Relaxed structures: Cmc21 Rb2S3(110) on Fd-3m Si(111)

1 cell of Rb2S3(110) on 4 of Si(111), with [1-10] along [1-21]; the film is strained by +4.1% and +0.5% in the plane and −1.5% along its normal. The learned potential PET-MAD placed the film on the substrate, for up to three pairs of terminations. DFT then relaxed up to 6 Å on each side of the interface, with the rest of the substrate held and the rest of the film rigid, and the same atoms of each slab alone.

The strained slab of Cmc21 Rb2S3(110) alone (12 Rb and 18 S atoms), relaxed in r2SCAN+rVV10:
30
Lattice="0 6.6516 0 -7.6806 0 0 0 0 30.24" pbc="T T F"
S -7.625 2.84 6.773
Rb -0.669 6.139 6.818
S -6.311 1.7 7.904
Rb -2.816 2.488 8.476
S -3.483 5.823 8.711
S -7.341 1.032 9.598
Rb -6.489 4.357 9.727
S -2.327 5.173 10.331
S -3.511 3.811 11.403
Rb -4.684 0.453 11.677
Rb -0.878 1.822 12.574
S -7.322 5.147 12.838
S -6.182 3.758 13.905
Rb -2.622 4.638 14.481
S -3.475 1.348 14.741
S -7.367 3.079 15.487
Rb -6.471 6.449 15.744
S -2.325 0.68 16.351
S -3.504 5.943 17.387
Rb -4.726 2.637 17.643
Rb -0.878 3.933 18.542
S -7.354 0.575 18.821
S -6.185 5.853 19.89
Rb -2.661 0.036 20.513
S -3.512 3.364 20.636
S -7.328 5.235 21.529
Rb -6.661 1.926 21.732
S -2.5 2.685 22.336
Rb -4.521 4.916 23.423
S -3.822 1.571 23.478
